Relaxed structures: In4SiS4

In In4SiS4, one S atom in 16 (site 3 of 4) was replaced by O, Sb or I. All runs used one cell of 36 atoms, in which the atoms and the lattice relaxed.

In4SiS4 (Cc), relaxed in HSE06:
{"group": "Cc", "cell": {"a": 13.886, "b": 11.067, "c": 6.848, "beta": 115.1}, "sites": [["In", "4a", 0.2081, 0.41, 0.0732], ["In", "4a", 0.3343, 0.1611, 0.3806], ["In", "4a", 0.4031, 0.1114, 0.9744], ["In", "4a", 0.484, 0.4417, 0.4782], ["S", "4a", 0.0612, 0.2448, 0.7503], ["S", "4a", 0.0638, 0.3873, 0.314], ["S", "4a", 0.1479, 0.0814, 0.4121], ["S", "4a", 0.3055, 0.3058, 0.7245], ["Si", "4a", 0.144, 0.2521, 0.5491]]}

O substituting for S (site 3 of 4) in In4SiS4 (Cc), 1 in 16, relaxed in PBEsol:
36
Lattice="3.7271 -5.5087 6.0285 3.7936 5.3956 5.8922 -9.871 -5.5877 5.6157" pbc="T T T"
In -1.258 -0.511 3.044
S -3.123 -2.681 4.246
S -6.556 -3.493 4.36
S 0.399 1.964 4.491
Si -4.84 -2.893 5.501
In 1.069 -0.975 5.522
Si 2.18 2.546 5.53
In -1.687 -4.334 5.852
S -4.402 -4.509 6.845
S 2.44 1.131 7.137
S 2.142 -2.88 7.351
S -1.328 -2.152 7.406
In -7.138 -4.532 8.179
In -0.374 0.89 8.186
Si 0.371 -2.818 8.538
In -3.36 -6.803 8.934
In 3.496 -1.247 9.166
S -0.171 -4.753 9.262
In -2.776 -3.812 9.3
In -4.852 -1.463 9.412
In 4.038 1.918 9.466
S -6.123 -6.726 9.766
S 0.793 -1.379 10.055
O -6.352 -3.195 10.203
In -1.871 -1.137 11.044
In -5.843 -10.206 11.631
In -4.787 -4.464 11.636
In 0.795 -5.105 11.979
S 5.527 -0.984 12.242
In -4.266 -7.427 12.449
S -1.563 -6.609 12.567
In 2.861 -1.759 12.694
S -0.886 -2.921 13.016
S -4.339 -2.099 12.953
Si -2.699 -2.805 14.142
S -3.299 -4.666 14.958

Sb substituting for S (site 3 of 4) in In4SiS4 (Cc), 1 in 16, relaxed in PBEsol:
36
Lattice="3.6629 -5.3992 6.362 3.6189 5.4921 6.4708 -9.4809 -5.3474 5.9117" pbc="T T T"
In -0.592 0.354 2.977
S -2.991 -2.718 4.473
In 0.831 -4.131 4.9
Si -4.834 -2.739 5.569
In 0.895 -1.1 5.703
Si 1.684 2.814 5.87
In -2.078 0.098 6.103
In -1.944 -4.351 6.328
S -4.627 -4.368 6.957
S 1.921 1.199 7.292
In -0.705 -6.559 7.901
S 2.089 -2.471 7.895
S -1.545 -2.266 7.907
In -6.993 -4.328 8.448
In -0.599 1.349 8.811
Si 0.247 -2.598 8.988
In -3.556 -0.182 9.143
In -3.416 -6.363 9.467
S 0.186 -4.577 9.814
In 3.058 -0.833 9.844
S -6.091 -6.436 10.138
Sb -5.652 -2.538 10.345
S 0.378 -1.015 10.438
S -2.889 -8.579 10.785
In -2.215 -4.153 11.066
S 3.407 -2.929 11.401
In -1.964 -1.132 11.877
In -4.885 -0.076 12.329
In -4.921 -4.296 12.659
S -1.316 -6.214 12.873
S 5.272 -0.637 13.19
S -0.861 -2.449 13.994
S -4.548 -2.241 14.272
In -3.591 -6.421 14.361
Si -2.652 -2.522 15.17
S -2.652 -4.462 16.066

Sb substituting for S (site 3 of 4) in In4SiS4 (Cc), 1 in 16, relaxed in r2SCAN:
36
Lattice="3.6605 -5.5848 6.4558 3.5796 5.6693 6.5775 -9.5427 -5.4883 6.0745" pbc="T T T"
In -0.628 0.425 3.328
S -3.066 -2.848 4.619
Si -4.912 -2.817 5.715
In 0.816 -1.379 5.77
Si 1.596 2.931 5.971
In -2.034 -4.467 6.499
In -2.144 0.047 6.5
S -4.711 -4.449 7.076
S 1.879 1.362 7.408
In -0.707 -6.673 8.027
S -1.543 -2.35 8.012
S 2.087 -2.505 8.062
In -7.054 -4.524 8.598
In -0.511 1.558 8.913
Si 0.233 -2.662 9.121
In -3.541 0.178 9.588
In -3.474 -6.57 9.656
S 0.163 -4.649 9.927
In 3.01 -0.895 10.027
S -6.19 -6.635 10.225
Sb -5.902 -2.583 10.474
S 0.326 -1.098 10.577
S -3.037 -8.733 11.089
In -2.214 -4.419 11.275
S 3.299 -2.954 11.64
In 4.392 1.285 11.563
In -2.022 -1.412 11.984
In -4.913 -0.203 12.71
In -5.034 -4.448 12.78
S -1.362 -6.458 13.08
S 5.249 -0.68 13.357
S -0.918 -2.471 14.271
S -4.598 -2.391 14.432
In -3.618 -6.461 14.687
Si -2.734 -2.574 15.4
S -2.731 -4.472 16.368

Sb substituting for S (site 3 of 4) in In4SiS4 (Cc), 1 in 16, relaxed in HSE06:
36
Lattice="3.7157 -5.563 6.4364 3.6817 5.6707 6.5504 -9.8609 -5.5248 6.108" pbc="T T T"
In -0.676 0.456 2.79
S -3.169 -2.738 4.702
In 0.78 -4.261 4.984
Si -5.026 -2.801 5.769
In 0.863 -0.965 5.908
Si 1.649 2.884 5.928
In -2.435 0.006 6.082
In -2.082 -4.319 6.575
S -4.753 -4.377 7.172
S 2.008 1.345 7.375
In -0.855 -6.717 7.896
S 1.997 -2.491 8.11
S -1.581 -2.237 8.095
In -7.105 -4.581 8.657
In -0.779 1.5 9.025
Si 0.16 -2.697 9.194
In -3.923 -0.15 9.384
In -3.632 -6.68 9.718
S 0.052 -4.745 9.831
In 2.984 -0.941 10.136
S -6.342 -6.694 10.332
Sb -6.116 -2.572 10.526
S 0.314 -1.298 10.788
S -2.961 -8.872 10.99
In -2.387 -4.373 11.161
S 3.492 -3.148 11.491
In -2.072 -1.344 12.087
In -4.958 -0.177 12.707
In -5.243 -4.404 12.848
S -1.586 -6.418 13.062
S 5.184 -0.723 13.255
S -1.043 -2.541 14.329
S -4.707 -2.354 14.48
In -3.881 -6.443 14.722
Si -2.859 -2.606 15.465
S -2.919 -4.509 16.406

I substituting for S (site 3 of 4) in In4SiS4 (Cc), 1 in 16, relaxed in PBEsol:
36
Lattice="3.9548 -5.4955 5.9998 3.7748 5.5489 6.1484 -9.81 -5.2757 5.456" pbc="T T T"
In -1.339 -0.587 3.008
In 0.523 -3.642 4.031
S -3.091 -2.661 4.16
Si -4.907 -2.701 5.314
In 1.234 -0.669 5.305
Si 1.75 2.937 5.749
In -1.895 -4.392 6.125
In 3.886 -4.782 6.244
In -1.757 0.02 6.177
S -4.608 -4.227 6.77
S 2.209 -2.545 7.209
S 2.297 1.451 7.161
S -1.382 -2.288 7.743
In -7.383 -4.533 8.058
In -4.048 0.345 8.237
In -0.15 1.084 8.501
Si 0.562 -2.623 8.578
In -3.083 -6.462 8.748
In 3.657 -0.959 8.966
S 0.421 -4.458 9.593
S -5.685 -6.415 9.784
I -5.851 -2.125 9.902
S 0.952 -1.011 9.968
S -2.652 -8.777 10.137
In -2.153 -3.946 10.195
S 4.186 -3.223 10.42
In -2.035 -0.781 11.119
S -1.515 -6.285 12.056
In -4.018 -7.411 12.28
In -4.579 -4.196 12.263
In 2.378 -1.986 12.37
S 5.148 -0.684 12.506
S -0.7 -2.538 13.14
S -4.084 -1.676 13.293
Si -2.39 -2.315 14.434
S -2.883 -4.252 15.17

I substituting for S (site 3 of 4) in In4SiS4 (Cc), 1 in 16, relaxed in r2SCAN:
36
Lattice="4.1246 -5.5641 6.0834 3.8298 5.6249 6.3108 -10.146 -5.2112 5.5951" pbc="T T T"
In -1.607 -0.497 3.179
S -3.346 -2.627 4.265
In 1.073 -0.429 5.319
Si -5.129 -2.689 5.472
Si 1.672 3.145 5.877
In 3.962 -4.751 6.295
In -2.071 -4.439 6.273
In -1.754 -0.041 6.545
S -4.753 -4.189 6.927
S 2.171 -2.525 7.297
S 2.174 1.701 7.325
S -1.397 -2.36 7.942
In -4.212 0.404 8.349
In -7.484 -4.614 8.41
Si 0.586 -2.571 8.731
In -0.149 1.217 8.705
In 3.782 -0.975 8.883
In -3.154 -6.578 8.951
S -5.741 -6.419 9.879
S 0.477 -4.316 9.909
S 1.028 -0.908 10.028
I -6.206 -1.921 10.232
In -2.184 -4.018 10.39
S -2.769 -8.831 10.487
S 4.325 -3.096 10.609
In 4.44 1.613 10.636
In -2.062 -0.759 11.38
S -1.569 -6.36 12.339
In 2.256 -2.029 12.407
In -4.746 -4.04 12.529
S 5.282 -0.518 12.688
In -4.013 -7.602 12.768
S -0.719 -2.541 13.467
S -4.022 -1.465 13.485
Si -2.445 -2.216 14.707
S -3.04 -4.11 15.448
